Relaxed crystal structures

Fr2AgVSe4 (Fddd), relaxed in r2SCAN+rVV10:
{"group": "Fddd", "origin": 1, "cell": {"a": 6.01, "b": 14.6, "c": 25.134}, "sites": [["Ag", "8a", 0, 0, 0], ["V", "8b", 0, 0, 0.5], ["Fr", "16g", 0, 0, 0.3187], ["Se", "32h", 0.2903, 0.0932, 0.0543]]}

RbY2AgSe4 (Cmcm), relaxed in r2SCAN+rVV10:
{"group": "Cmcm", "cell": {"a": 4.196, "b": 14.082, "c": 14.691}, "sites": [["Rb", "4c", 0, 0.1194, 0.25], ["Y", "8f", 0, 0.3682, 0.0662], ["Ag", "4c", 0, 0.8371, 0.25], ["Se", "4a", 0, 0, 0], ["Se", "4c", 0, 0.4436, 0.25], ["Se", "8f", 0, 0.2646, 0.6022]]}

CsY2AgSe4 (Cmcm), relaxed in r2SCAN+rVV10:
{"group": "Cmcm", "cell": {"a": 4.229, "b": 14.428, "c": 14.774}, "sites": [["Cs", "4c", 0, 0.1165, 0.25], ["Y", "8f", 0, 0.3684, 0.0649], ["Ag", "4c", 0, 0.833, 0.25], ["Se", "4a", 0, 0, 0], ["Se", "4c", 0, 0.435, 0.25], ["Se", "8f", 0, 0.2598, 0.5989]]}

CsSm2AgSe4 (Cmcm), relaxed in r2SCAN:
{"group": "Cmcm", "cell": {"a": 4.308, "b": 14.713, "c": 15.008}, "sites": [["Cs", "4c", 0, 0.1151, 0.25], ["Sm", "8f", 0, 0.3681, 0.0647], ["Ag", "4c", 0, 0.8343, 0.25], ["Se", "4a", 0, 0, 0], ["Se", "4c", 0, 0.4337, 0.25], ["Se", "8f", 0, 0.2596, 0.6008]]}

CsLa2AgSe4 (Cmcm), relaxed in r2SCAN:
{"group": "Cmcm", "cell": {"a": 4.435, "b": 15.051, "c": 15.235}, "sites": [["Cs", "4c", 0, 0.113, 0.25], ["La", "8f", 0, 0.3675, 0.0631], ["Ag", "4c", 0, 0.8367, 0.25], ["Se", "4a", 0, 0, 0], ["Se", "4c", 0, 0.432, 0.25], ["Se", "8f", 0, 0.2599, 0.604]]}

CsLa2AgSe4 (Cmcm), relaxed in r2SCAN+rVV10:
{"group": "Cmcm", "cell": {"a": 4.409, "b": 14.934, "c": 15.118}, "sites": [["Cs", "4c", 0, 0.1134, 0.25], ["La", "8f", 0, 0.3674, 0.0632], ["Ag", "4c", 0, 0.8378, 0.25], ["Se", "4a", 0, 0, 0], ["Se", "4c", 0, 0.4339, 0.25], ["Se", "8f", 0, 0.2611, 0.6049]]}

CsLa2AgSe4 (C2/m), relaxed in r2SCAN+rVV10:
{"group": "C2/m", "cell": {"a": 14.963, "b": 4.408, "c": 16.891, "beta": 116.09}, "sites": [["La", "2a", 0, 0, 0], ["La", "2d", 0, 0.5, 0.5], ["La", "4i", 0.1671, 0, 0.3677], ["Cs", "4i", 0.824, 0, 0.1681], ["Ag", "4i", 0.5518, 0, 0.185], ["Se", "4i", 0.1569, 0, 0.1973], ["Se", "4i", 0.3898, 0, 0.0378], ["Se", "4i", 0.5222, 0, 0.3353], ["Se", "4i", 0.8383, 0, 0.4443]]}

CsLa2AgSe4 (R3m), relaxed in r2SCAN+rVV10:
{"group": "R3m", "cell": {"a": 4.428, "c": 45.273}, "sites": [["Cs", "3a", 0, 0, 0.2773], ["La", "3a", 0, 0, 0.7044], ["La", "3a", 0, 0, 0.8526], ["Ag", "3a", 0, 0, 0.0958], ["Se", "3a", 0, 0, 0.0028], ["Se", "3a", 0, 0, 0.4075], ["Se", "3a", 0, 0, 0.1525], ["Se", "3a", 0, 0, 0.5563]]}
